Relaxed surfaces of Hf4Ta3 (P6/mmm)

Miller indices refer to the conventional cell with roughly a = 5.6 Å, c = 5.4 Å. A slab's termination, or an adsorbate's site, needn't be the most stable one. Unless it was free, the lattice is the bulk crystal's, which may come from another functional.

A (0001) slab (12 Hf and 9 Ta atoms), relaxed in r2SCAN with the first 7 atoms held:
21
Lattice="5.4378 0 0 -2.7189 4.7093 0 0 0 30.4591" pbc="T T F"
Hf 2.719 1.57 13.099
Hf 0 3.14 13.099
Hf 0 0 14.435
Ta 2.719 0 15.898
Ta -1.359 2.355 15.898
Ta 1.359 2.355 15.898
Hf 0 0 17.361
Hf 2.719 1.57 7.831
Hf 0 3.14 7.831
Hf 0 0 8.705
Ta 2.719 0 10.315
Ta -1.359 2.355 10.315
Ta 1.359 2.355 10.315
Hf 0 0 11.737
Hf 2.719 1.57 18.728
Hf 0 3.14 18.728
Hf 0 0 20.05
Ta 2.719 0 21.501
Ta -1.359 2.355 21.501
Ta 1.359 2.355 21.501
Hf 0 0 22.894

A (10-11) slab (32 Hf and 24 Ta atoms), relaxed in r2SCAN:
56
Lattice="5.4378 0 0 0 14.6316 0 0 0 29.4154" pbc="T T F"
Ta 1.264 1.844 7.668
Ta 4.174 1.844 7.668
Hf 0 13.615 8.278
Hf 2.719 5.732 8.566
Hf 2.719 11.657 8.937
Ta 2.719 0.088 9.024
Hf 0 4.207 9.029
Ta 0 7.332 9.374
Hf 2.719 3.051 10.001
Hf 0 10.612 10.026
Hf 0 1.214 10.163
Hf 2.719 8.292 10.2
Ta 1.365 13.225 10.965
Ta 4.073 13.225 10.965
Ta 1.358 5.764 11.149
Ta 4.08 5.764 11.149
Hf 2.719 10.522 11.798
Hf 0 8.49 12.133
Hf 0 3.082 12.158
Hf 2.719 1.115 12.405
Ta 0 11.686 12.802
Ta 2.719 4.229 13.024
Hf 0 0.145 13.541
Hf 2.719 7.451 13.483
Hf 2.719 12.799 13.74
Hf 0 5.284 14.031
Ta 1.366 10.131 14.563
Ta 4.072 10.131 14.563
Ta 1.366 2.722 14.852
Ta 4.072 2.722 14.852
Hf 0 7.569 15.384
Hf 2.719 0.054 15.675
Hf 2.719 5.402 15.933
Hf 0 12.708 15.874
Ta 2.719 8.624 16.392
Ta 0 1.167 16.614
Hf 2.719 11.738 17.011
Hf 0 4.363 17.283
Hf 0 9.771 17.258
Hf 2.719 2.332 17.618
Ta 1.358 7.089 18.266
Ta 4.08 7.089 18.266
Ta 1.365 14.26 18.45
Ta 4.073 14.26 18.45
Hf 2.719 4.561 19.215
Hf 0 11.64 19.253
Hf 0 2.241 19.389
Hf 2.719 9.802 19.414
Ta 0 5.522 20.042
Hf 0 8.646 20.387
Ta 2.719 12.765 20.392
Hf 2.719 1.196 20.479
Hf 2.719 7.121 20.849
Hf 0 13.87 21.138
Ta 1.264 11.009 21.747
Ta 4.174 11.009 21.747

A (10-12) slab (40 Hf and 30 Ta atoms), relaxed in r2SCAN:
70
Lattice="10.8756 0 0 0 10.9568 0 0 0 27.0313" pbc="T T F"
Ta 8.148 0.286 7.651
Ta 6.847 9.031 8.589
Ta 9.469 9.029 8.58
Hf 10.697 0.616 8.74
Hf 0.008 4.159 8.666
Hf 5.433 4.16 8.708
Hf 8.15 6.03 8.655
Hf 2.726 6.119 8.715
Hf 5.604 0.621 8.76
Ta 1.439 9.045 8.802
Ta 4.018 9.03 8.815
Hf 8.158 2.784 9.336
Hf 2.73 2.895 9.368
Ta 5.452 7.025 9.921
Ta 10.864 7.025 9.89
Hf 8.155 0.095 10.578
Hf 2.728 0.137 10.759
Hf 0.069 2.127 10.992
Hf 5.378 2.113 11.044
Hf 8.171 7.794 10.97
Ta 9.507 4.94 11.052
Ta 1.361 4.958 11.09
Ta 4.077 4.968 11.132
Ta 6.812 4.952 11.094
Hf 2.704 7.797 11.093
Hf 0.017 9.726 11.36
Hf 5.425 9.736 11.39
Ta 2.725 2.915 12.409
Ta 8.151 2.898 12.395
Hf 5.442 7.027 13.079
Hf 10.866 7 13.051
Ta 1.359 0.837 13.516
Ta 4.067 0.839 13.541
Ta 6.797 0.837 13.516
Ta 9.527 0.835 13.491
Hf 10.842 3.635 13.527
Hf 8.131 8.935 13.457
Hf 2.752 8.995 13.504
Hf 5.464 3.695 13.574
Hf 2.729 5.63 13.98
Hf 8.153 5.603 13.952
Ta 5.443 9.732 14.637
Ta 10.87 9.715 14.623
Hf 8.169 2.894 15.641
Hf 2.702 2.904 15.671
Hf 0.015 4.833 15.939
Ta 1.358 7.672 15.942
Ta 6.783 7.677 15.938
Ta 9.518 7.662 15.899
Ta 4.087 7.69 15.979
Hf 2.649 10.503 16.039
Hf 8.216 10.517 15.987
Hf 5.423 4.836 16.061
Hf 10.866 1.536 16.273
Hf 5.44 1.578 16.453
Ta 2.731 5.605 17.141
Ta 8.142 5.605 17.11
Hf 10.865 9.735 17.663
Hf 5.436 9.846 17.696
Ta 1.28 3.585 18.229
Ta 9.577 3.6 18.216
Hf 2.897 1.057 18.292
Hf 7.99 1.052 18.271
Hf 10.868 6.511 18.317
Hf 8.161 8.47 18.323
Ta 6.747 3.599 18.442
Hf 5.445 6.6 18.376
Hf 2.711 8.471 18.365
Ta 4.126 3.601 18.451
Ta 5.446 1.387 19.38

A (11-23) slab (56 Hf and 42 Ta atoms), relaxed in r2SCAN:
98
Lattice="10.9568 0 0 2.8606 17.0085 0 0 0 25.7703" pbc="T T F"
Ta 2.268 1.101 7.812
Hf 13.288 16.79 7.922
Hf 5.917 8.077 8.005
Ta 11.219 2.692 8.356
Ta 9.018 7.223 8.427
Ta 5.09 15.569 8.377
Ta 7.283 10.992 8.457
Hf 4.101 5.564 8.58
Hf 2.832 8.273 8.611
Hf 11.217 14.113 8.584
Hf 9.903 16.867 8.552
Hf 11.416 5.71 8.731
Hf 7.612 13.827 8.735
Ta 8.956 4.424 8.869
Ta 5.085 12.738 8.914
Hf 5.994 2.919 9.365
Hf 2.109 11.429 9.402
Ta 6.962 5.936 9.743
Ta 9.073 1.82 9.793
Ta 4.979 10.233 9.752
Ta 3.1 14.489 9.825
Hf 4.206 0.253 9.907
Hf 2.786 3.107 9.925
Hf 11.107 8.769 10.024
Hf 9.802 11.689 10.007
Hf 0.897 0.505 10.257
Hf 7.637 8.843 10.251
Ta 11.941 16.172 10.489
Ta 4.877 7.549 10.609
Hf 9.134 14.832 10.748
Hf 2.105 6.221 10.825
Ta 6.938 0.826 11.247
Hf 11.006 3.61 11.231
Hf 9.64 6.433 11.197
Hf 7.075 11.987 11.217
Ta 11.945 13.467 11.245
Hf 5.753 14.839 11.246
Ta 4.906 4.888 11.319
Ta 2.914 9.279 11.355
Hf 7.757 3.765 11.596
Hf 3.82 12.258 11.633
Ta 4.825 2.301 12.135
Ta 11.848 10.87 12.113
Hf 9.05 9.587 12.47
Hf 2.089 0.881 12.618
Hf 9.646 1.182 12.867
Ta 2.769 3.893 12.887
Hf 6.944 6.794 12.869
Ta 11.793 8.222 12.885
Hf 5.686 9.649 12.901
Ta 9.861 12.55 12.883
Hf 2.983 15.261 12.903
Ta 7.745 16.726 12.885
Hf 10.541 15.562 13.153
Hf 3.58 6.857 13.3
Ta 7.805 14.142 13.636
Ta 11.739 5.574 13.657
Hf 8.81 4.185 14.137
Hf 4.873 12.678 14.174
Ta 9.716 7.164 14.415
Hf 6.877 1.604 14.525
Ta 0.685 2.976 14.525
Ta 7.724 11.555 14.451
Hf 12.581 12.833 14.539
Ta 5.692 15.617 14.524
Hf 5.555 4.457 14.553
Hf 2.99 10.011 14.574
Hf 10.525 10.222 14.946
Hf 3.496 1.611 15.022
Ta 7.753 8.894 15.161
Ta 0.689 0.271 15.282
Hf 4.993 7.6 15.519
Hf 11.733 15.938 15.513
Hf 1.523 7.675 15.747
Hf 2.828 4.754 15.763
Hf 9.844 13.336 15.845
Ta 9.53 1.954 15.945
Hf 8.424 16.19 15.864
Ta 7.651 6.21 16.018
Ta 5.668 10.507 16.027
Ta 3.557 14.623 15.977
Hf 10.521 5.015 16.368
Hf 6.636 13.525 16.405
Ta 7.545 3.705 16.857
Ta 3.674 12.019 16.902
Hf 5.018 2.616 17.035
Hf 12.171 10.734 17.039
Hf 1.413 2.33 17.186
Hf 9.798 8.171 17.159
Hf 8.529 10.879 17.191
Hf 5.588 16.585 17.218
Ta 5.347 5.451 17.313
Ta 3.612 9.22 17.344
Ta 7.54 0.874 17.393
Ta 12.368 13.751 17.415
Hf 6.713 8.366 17.765
Hf 13.159 16.661 17.848
Ta 10.362 15.342 17.958

A (10-13) slab (24 Hf and 18 Ta atoms), relaxed in r2SCAN with the first 16 atoms held:
42
Lattice="5.4378 0 0 2.7189 15.1967 0 0 0 25.3237" pbc="T T F"
Hf 2.719 4.917 10.884
Hf 2.719 8.328 10.97
Ta 2.719 0 11.259
Hf 5.438 6.869 11.548
Hf 5.438 10.28 11.634
Ta 4.078 13.008 12.126
Ta 6.797 13.008 12.126
Hf 5.438 0.539 12.619
Hf 5.438 3.95 12.705
Ta 2.719 10.819 12.994
Hf 2.719 2.491 13.283
Hf 2.719 5.902 13.369
Ta 4.078 8.63 13.861
Ta 6.797 8.63 13.861
Hf 5.438 11.358 14.354
Hf 5.438 14.769 14.44
Hf 5.438 2.044 7.903
Ta 2.719 8.957 8.13
Hf 2.719 3.73 8.19
Hf 2.719 0.558 8.363
Ta 1.432 6.612 8.667
Ta 4.005 6.612 8.667
Hf 5.438 9.1 9.127
Hf 5.438 12.663 9.541
Ta 5.438 4.471 9.627
Hf 2.719 14.613 9.79
Hf 2.719 11.188 10.065
Ta 1.363 2.211 10.391
Ta 4.075 2.211 10.391
Ta 5.438 6.45 14.742
Hf 2.719 13.348 15.003
Hf 5.438 1.537 15.063
Ta 1.344 4.186 15.56
Ta 4.094 4.186 15.56
Hf 2.719 10.442 15.95
Hf 2.719 7.184 16.046
Hf 5.438 9.047 16.382
Ta 2.719 2.017 16.484
Hf 5.438 12.65 16.74
Ta 4.028 15.092 17.197
Ta 6.847 15.092 17.197
Hf 5.438 2.535 17.764
